Relaxed structures: P-3m1 La2O2S(0001) on P4/nmm LaOBr(001)

6 cells of La2O2S(0001) on 5 of LaOBr(001), with [11-20] along [100]; the film is strained by +2.5% and −1.4% in the plane and −0.4% along its normal. The learned potential PET-MAD placed the film on the substrate, for up to three pairs of terminations. DFT then relaxed up to 6 Å on each side of the interface, with the rest of the substrate held and the rest of the film rigid, and the same atoms of each slab alone.

The interface (30 Br, 66 La, 66 O and 18 S atoms), relaxed in r2SCAN+rVV10:
180
Lattice="4.1433 0 0 0 20.7165 0 0 0 56" pbc="T T F"
Br 2.07 0.003 7.056
Br 2.07 4.146 7.056
Br 2.07 8.29 7.056
Br 2.07 12.433 7.056
Br 2.07 16.576 7.056
La 0.003 2.072 8.644
La 0.003 6.215 8.644
La 0.003 10.358 8.644
La 0.003 14.502 8.644
La 0.003 18.645 8.644
O 0.007 0.002 9.841
O 2.076 2.072 9.839
O 0.007 4.145 9.841
O 2.076 6.216 9.839
O 0.007 8.289 9.841
O 2.076 10.359 9.839
O 0.007 12.432 9.841
O 2.076 14.502 9.839
O 0.007 16.575 9.841
O 2.076 18.645 9.839
La 2.073 0.003 11.042
La 2.073 4.146 11.042
La 2.073 8.289 11.042
La 2.073 12.432 11.042
La 2.073 16.576 11.042
Br 0 2.072 12.534
Br 0 6.215 12.534
Br 0 10.358 12.534
Br 0 14.502 12.534
Br 0 18.645 12.534
Br 2.072 0 14.559
Br 2.072 4.143 14.559
Br 2.072 8.287 14.559
Br 2.072 12.43 14.559
Br 2.072 16.573 14.559
La 0 2.072 16.052
La 0 6.215 16.052
La 0 10.358 16.052
La 0 14.502 16.052
La 0 18.645 16.052
O 0 0 17.247
O 2.072 2.072 17.247
O 0 4.143 17.247
O 2.072 6.215 17.247
O 0 8.287 17.247
O 2.072 10.358 17.247
O 0 12.43 17.247
O 2.072 14.502 17.247
O 0 16.573 17.247
O 2.072 18.645 17.247
La 2.072 0 18.441
La 2.072 4.143 18.441
La 2.072 8.287 18.441
La 2.072 12.43 18.441
La 2.072 16.573 18.441
Br 0 2.072 19.934
Br 0 6.215 19.934
Br 0 10.358 19.934
Br 0 14.502 19.934
Br 0 18.645 19.934
Br 2.072 0 21.96
Br 2.072 4.143 21.96
Br 2.072 8.287 21.96
Br 2.072 12.43 21.96
Br 2.072 16.573 21.96
La 4.134 2.063 23.445
La 0.008 6.221 23.447
La 4.141 14.503 23.449
La 0.001 18.634 23.444
La 4.141 10.371 23.451
O 2.05 2.069 24.633
O 0 4.143 24.645
O 2.092 6.22 24.635
O 0.006 8.296 24.648
O 2.065 10.364 24.645
O 4.139 12.438 24.643
O 2.068 14.501 24.646
O 0.003 16.568 24.638
O 2.081 18.638 24.639
O 4.136 20.707 24.636
La 2.074 4.142 25.819
La 2.073 8.298 25.828
La 2.073 12.441 25.845
La 2.069 16.568 25.842
La 2.064 20.703 25.826
Br 3.994 2.023 27.371
Br 0.143 6.23 27.385
Br 4.079 10.417 27.392
Br 4.123 14.516 27.388
Br 0.084 18.605 27.372
O 2.978 12.767 30.094
O 1.113 16.291 30.084
O 2.983 19.791 30.136
O 1.092 2.51 30.227
O 1.087 9.292 30.186
O 2.998 5.893 30.255
La 3.086 1.344 30.741
La 0.99 11.623 30.683
La 3.078 15.102 30.653
La 1.012 18.593 30.679
La 0.993 4.774 30.791
La 3.091 8.185 30.767
S 3.078 10.525 32.648
S 1 13.967 32.607
S 3.085 17.417 32.613
S 1.003 0.154 32.656
S 3.08 3.612 32.7
S 1.004 7.073 32.699
La 1.005 2.465 34.592
La 3.076 5.917 34.598
La 1.005 9.372 34.592
La 3.076 12.825 34.58
La 1.006 16.28 34.576
La 3.076 19.732 34.581
O 3.078 1.34 35.216
O 1.006 4.792 35.216
O 3.078 8.245 35.216
O 1.006 11.698 35.216
O 3.078 15.15 35.216
O 1.006 18.603 35.216
O 1.003 2.453 36.99
O 3.075 5.906 36.99
O 1.003 9.358 36.99
O 3.075 12.811 36.99
O 1.003 16.264 36.99
O 3.075 19.716 36.99
La 3.077 1.324 37.62
La 1.005 4.776 37.62
La 3.077 8.229 37.62
La 1.005 11.682 37.62
La 3.077 15.135 37.62
La 1.005 18.587 37.62
S 1.005 0.17 39.556
S 3.077 3.623 39.556
S 1.005 7.075 39.556
S 3.077 10.528 39.556
S 1.005 13.981 39.556
S 3.077 17.433 39.556
La 1.006 2.468 41.492
La 3.078 5.921 41.492
La 1.006 9.374 41.492
La 3.078 12.827 41.492
La 1.006 16.279 41.492
La 3.078 19.732 41.492
O 3.078 1.34 42.123
O 1.006 4.792 42.123
O 3.078 8.245 42.123
O 1.006 11.698 42.123
O 3.078 15.15 42.123
O 1.006 18.603 42.123
O 1.003 2.453 43.897
O 3.075 5.906 43.897
O 1.003 9.358 43.897
O 3.075 12.811 43.897
O 1.003 16.264 43.897
O 3.075 19.716 43.897
La 3.073 1.327 44.524
La 1.001 4.779 44.524
La 3.073 8.232 44.524
La 1.001 11.685 44.524
La 3.073 15.137 44.524
La 1.001 18.59 44.524
S 1.001 0.18 46.476
S 3.072 3.632 46.476
S 1.001 7.085 46.476
S 3.072 10.538 46.476
S 1.001 13.991 46.476
S 3.072 17.443 46.476
La 1.003 2.482 48.436
La 3.074 5.935 48.436
La 1.003 9.388 48.436
La 3.074 12.84 48.436
La 1.003 16.293 48.436
La 3.074 19.746 48.436
O 3.077 1.326 48.998
O 1.005 4.779 48.998
O 3.077 8.231 48.998
O 1.005 11.684 48.998
O 3.077 15.137 48.998
O 1.005 18.59 48.998

The strained slab of P-3m1 La2O2S(0001) alone (36 La, 36 O and 18 S atoms), relaxed in r2SCAN+rVV10:
90
Lattice="4.1433 0 0 0 20.7165 0 0 0 32" pbc="T T F"
O 1.002 2.457 6.586
O 3.073 5.91 6.586
O 1.002 9.363 6.586
O 3.073 12.815 6.586
O 1.002 16.268 6.586
O 3.073 19.721 6.586
La 3.074 1.306 7.148
La 1.002 4.759 7.148
La 3.074 8.212 7.148
La 1.002 11.664 7.148
La 3.074 15.117 7.148
La 1.002 18.57 7.148
S 1.003 0.157 9.088
S 3.074 3.61 9.088
S 1.003 7.063 9.088
S 3.074 10.516 9.088
S 1.003 13.968 9.088
S 3.074 17.421 9.088
La 1.003 2.463 11.024
La 3.075 5.916 11.024
La 1.003 9.369 11.024
La 3.075 12.822 11.024
La 1.003 16.274 11.024
La 3.075 19.727 11.024
O 3.076 1.336 11.659
O 1.004 4.789 11.659
O 3.076 8.242 11.659
O 1.004 11.694 11.659
O 3.076 15.147 11.659
O 1.004 18.6 11.659
O 1.001 2.45 13.432
O 3.073 5.902 13.432
O 1.001 9.355 13.432
O 3.073 12.808 13.432
O 1.001 16.261 13.432
O 3.073 19.713 13.432
La 3.075 1.32 14.062
La 1.003 4.773 14.062
La 3.075 8.226 14.062
La 1.003 11.679 14.062
La 3.075 15.131 14.062
La 1.003 18.584 14.062
S 1.003 0.166 15.999
S 3.075 3.619 15.999
S 1.003 7.072 15.999
S 3.075 10.525 15.999
S 1.003 13.977 15.999
S 3.075 17.43 15.999
La 1.004 2.465 17.935
La 3.076 5.918 17.935
La 1.004 9.371 17.935
La 3.076 12.823 17.935
La 1.004 16.276 17.935
La 3.076 19.729 17.935
O 3.076 1.336 18.566
O 1.004 4.789 18.566
O 3.076 8.242 18.566
O 1.004 11.694 18.566
O 3.076 15.147 18.566
O 1.004 18.6 18.566
O 1.001 2.45 20.34
O 3.073 5.902 20.34
O 1.001 9.355 20.34
O 3.073 12.808 20.34
O 1.001 16.261 20.34
O 3.073 19.713 20.34
La 3.071 1.323 20.966
La 1 4.776 20.966
La 3.071 8.229 20.966
La 1 11.682 20.966
La 3.071 15.134 20.966
La 1 18.587 20.966
S 0.999 0.176 22.919
S 3.071 3.629 22.919
S 0.999 7.082 22.919
S 3.071 10.535 22.919
S 0.999 13.987 22.919
S 3.071 17.44 22.919
La 1.001 2.479 24.878
La 3.073 5.932 24.878
La 1.001 9.384 24.878
La 3.073 12.837 24.878
La 1.001 16.29 24.878
La 3.073 19.743 24.878
O 3.075 1.323 25.44
O 1.004 4.775 25.44
O 3.075 8.228 25.44
O 1.004 11.681 25.44
O 3.075 15.134 25.44
O 1.004 18.586 25.44
